Relaxed surfaces of LaNaPb4Se6 (I41/amd)

Miller indices refer to the conventional cell with roughly a = 6.2 Å, c = 37.0 Å. A slab's termination, or an adsorbate's site, needn't be the most stable one. Unless it was free, the lattice is the bulk crystal's, which may come from another functional.

A (100) slab (8 La, 8 Na, 32 Pb and 48 Se atoms), relaxed in r2SCAN:
96
Lattice="6.1362 0 0 0 37.2684 0 0 0 24.8443" pbc="T T F"
Se 3.068 0.025 7.727
Se 0 2.929 7.703
Se 3.068 6.388 7.703
Se 0 9.292 7.727
Pb 3.068 2.943 7.787
Pb 0 6.374 7.787
Se 3.068 12.312 7.8
Se 0 34.273 7.8
Pb 0 12.607 7.887
Se 0 15.569 7.86
Pb 3.068 15.802 7.892
Pb 0 30.783 7.892
Se 3.068 31.017 7.86
Pb 3.068 33.979 7.887
La 3.068 9.345 7.985
Se 3.068 18.646 7.96
Na 0 18.689 7.985
Se 0 21.768 7.962
Pb 3.068 21.803 7.981
Pb 0 24.783 7.981
Se 3.068 24.817 7.962
Se 0 27.939 7.96
Na 3.068 27.896 7.985
La 0 37.241 7.985
Se 3.068 3.125 10.623
Pb 0 3.188 10.645
Pb 3.068 6.129 10.645
Se 0 6.193 10.623
Pb 3.068 12.379 10.71
Se 0 12.461 10.73
Pb 0 15.507 10.749
Pb 3.068 31.079 10.749
Se 3.068 34.125 10.73
Pb 0 34.207 10.71
Na 0 9.339 10.813
Se 3.068 9.366 10.849
Se 3.068 15.615 10.783
Pb 0 21.637 10.821
Pb 3.068 24.948 10.821
Se 0 30.97 10.783
Se 0 37.219 10.849
Na 3.068 37.246 10.813
La 3.068 18.634 10.873
Se 3.068 21.656 10.884
Se 0 24.929 10.884
La 0 27.951 10.873
Se 0 18.668 11.011
Se 3.068 27.917 11.011
Se 3.068 0.034 13.834
Se 0 9.283 13.834
La 0 0 13.972
Se 0 3.022 13.96
Pb 3.068 3.003 14.023
Pb 0 6.314 14.023
Se 3.068 6.295 13.96
La 3.068 9.317 13.972
Na 0 18.612 14.031
Se 3.068 18.585 13.995
Se 0 28.001 13.995
Na 3.068 27.973 14.031
Se 3.068 12.336 14.061
Pb 0 12.445 14.096
Se 0 15.491 14.114
Pb 3.068 15.572 14.135
Pb 0 31.013 14.135
Se 3.068 31.095 14.114
Pb 3.068 34.141 14.096
Se 0 34.249 14.061
Se 0 21.759 14.222
Pb 3.068 21.822 14.199
Pb 0 24.763 14.199
Se 3.068 24.827 14.222
Se 0 0.012 16.885
Na 3.068 0.055 16.859
Se 3.068 3.134 16.883
Pb 0 3.169 16.863
Pb 3.068 6.148 16.863
Se 0 6.183 16.883
Na 0 9.262 16.859
Se 3.068 9.305 16.885
La 3.068 18.607 16.859
La 0 27.979 16.859
Pb 3.068 12.149 16.953
Se 0 12.383 16.984
Pb 0 15.345 16.957
Se 3.068 15.639 17.044
Se 0 30.946 17.044
Pb 3.068 31.241 16.957
Se 3.068 34.203 16.984
Pb 0 34.437 16.953
Se 0 18.659 17.118
Pb 0 21.577 17.057
Se 3.068 21.564 17.141
Se 0 25.022 17.141
Pb 3.068 25.009 17.057
Se 3.068 27.927 17.118

A (001) slab (2 La, 2 Na, 8 Pb and 12 Se atoms), relaxed in r2SCAN:
24
Lattice="6.1362 0 0 0 6.1362 0 0 0 31.3582" pbc="T T F"
Se 3.068 3.068 7.982
Se 0 0 8.082
Pb 3.068 0 8.099
Pb 0 3.068 8.096
Na 3.068 3.068 10.94
La 0 0 10.999
Se 3.068 0 11.011
Se 0 3.068 11.047
Se 0 0 14.082
Pb 0 3.068 14.089
Pb 3.068 0 14.205
Se 3.068 3.068 14.156
Se 3.068 0 17.203
Pb 3.068 3.068 17.153
Pb 0 0 17.27
Se 0 3.068 17.276
Se 0 0 20.311
Se 3.068 3.068 20.347
Na 3.068 0 20.419
La 0 3.068 20.359
Pb 0 0 23.262
Se 0 3.068 23.277
Pb 3.068 3.068 23.26
Se 3.068 0 23.377

A (101) slab (4 La, 4 Na, 16 Pb and 24 Se atoms), relaxed in r2SCAN:
48
Lattice="6.1362 0 0 -3.0681 18.8851 0 0 0 27.2122" pbc="T T F"
Se 3.071 6.276 7.838
Pb -0.001 6.287 7.969
Se 0.001 9.094 8.294
La 3.069 9.114 8.561
Se 3.061 12.102 8.792
Pb 0 12.391 8.934
Se 0.006 15.292 9.335
Pb 3.066 15.5 9.408
Se 3.068 18.33 9.871
Na 0.001 18.364 9.898
Pb 0.003 2.481 10.347
Se 3.065 2.518 10.314
Pb 3.067 5.453 10.636
Se 0.001 5.583 10.716
Na 0 8.642 11.36
Se 3.069 8.732 11.395
Pb 3.068 11.706 11.684
Se -0.007 11.802 11.718
Pb 0 14.807 12.199
Se 3.073 14.927 12.243
La 3.068 17.903 12.764
Se 0 17.918 12.883
Se -0.007 2.011 13.188
Pb 3.068 1.992 13.171
Pb 0.001 5.207 14.042
Se 3.075 5.188 14.024
Se 0 8.167 14.33
La 3.068 8.182 14.448
Se 3.064 11.158 14.969
Pb 0 11.277 15.013
Se 0.007 14.282 15.494
Pb 3.068 14.379 15.528
Se 3.068 17.353 15.817
Na 0 17.443 15.852
Se 3.067 1.617 16.496
Pb 0.001 1.747 16.576
Se 0.004 4.681 16.899
Pb 3.065 4.719 16.865
Na -0.001 7.721 17.314
Se 3.068 7.755 17.342
Pb 3.07 10.585 17.804
Se -0.006 10.792 17.877
Pb 0 13.694 18.278
Se 3.075 13.982 18.42
La 3.067 16.971 18.651
Se -0.001 16.991 18.918
Pb 3.069 0.913 19.243
Se -0.003 0.924 19.374

A (102) slab (8 La, 8 Na, 32 Pb and 48 Se atoms), relaxed in r2SCAN:
96
Lattice="6.1362 0 0 0 39.237 0 0 0 29.263" pbc="T T F"
Se 0 14.996 7.778
Pb 3.068 15.106 7.901
Se 0 24.764 7.857
Pb 3.068 24.754 7.993
Na 0 17.751 8.777
Se 3.068 17.761 8.825
Se 3.068 27.472 8.764
La 0 27.448 9.027
Se 0 30.36 9.747
Pb 3.068 20.637 9.78
Se 0 20.681 9.752
Pb 3.068 30.612 9.926
Pb 0 14.104 10.353
Pb 0 23.531 10.501
Se 3.068 13.983 10.568
Se 3.068 23.635 10.6
Se 3.068 33.414 10.776
Se 3.068 4.152 10.851
Pb 0 33.606 10.877
Pb 0 4.128 10.981
La 3.068 16.765 11.579
Se 0 16.743 11.701
Na 3.068 26.534 11.723
Se 0 6.852 11.752
Se 0 26.614 11.764
Se 0 36.327 11.8
Na 3.068 36.347 11.821
La 3.068 6.831 12.03
Pb 0 19.703 12.462
Se 3.068 19.692 12.505
Pb 0 29.499 12.533
Se 3.068 29.585 12.581
Pb 0 0.005 12.737
Se 3.068 0.042 12.715
Se 3.068 9.735 12.75
Pb 0 9.9 12.862
Pb 3.068 2.905 13.494
Pb 3.068 32.483 13.53
Se 0 3.004 13.579
Pb 3.068 12.837 13.639
Se 0 32.592 13.58
Se 0 12.752 13.73
Se 0 22.649 13.78
Pb 3.068 22.671 13.818
Se 3.068 15.753 14.507
Na 0 15.822 14.556
Se 3.068 25.567 14.57
La 0 35.435 14.583
Na 0 5.928 14.707
La 0 25.553 14.68
Se 3.068 35.421 14.693
Se 3.068 5.997 14.756
Pb 3.068 38.317 15.445
Se 0 8.999 15.533
Se 0 38.339 15.483
Pb 3.068 8.913 15.624
Se 0 18.747 15.684
Se 0 28.396 15.683
Pb 3.068 28.505 15.733
Pb 3.068 18.846 15.769
Pb 0 11.851 16.401
Se 3.068 12.016 16.513
Pb 0 21.746 16.526
Se 3.068 21.709 16.548
Se 3.068 31.403 16.682
Pb 0 31.489 16.73
Pb 0 2.048 16.801
Se 3.068 2.059 16.758
La 3.068 14.92 17.233
Na 3.068 24.641 17.442
Se 0 14.899 17.511
Se 0 24.661 17.463
Se 0 34.374 17.499
Na 3.068 34.454 17.54
Se 0 5.007 17.562
La 3.068 4.986 17.684
Pb 0 17.622 18.282
Se 3.068 17.599 18.412
Pb 0 27.381 18.386
Se 3.068 27.574 18.487
Se 3.068 7.768 18.695
Se 3.068 37.353 18.663
Pb 0 37.457 18.762
Pb 0 7.646 18.91
Pb 3.068 30.376 19.337
Se 0 1.07 19.511
Pb 3.068 1.113 19.483
Se 0 30.628 19.516
La 0 33.54 20.236
Se 3.068 3.989 20.438
Na 0 4 20.486
Se 3.068 33.515 20.5
Pb 3.068 36.234 21.27
Pb 3.068 6.645 21.362
Se 0 36.224 21.406
Se 0 6.755 21.485
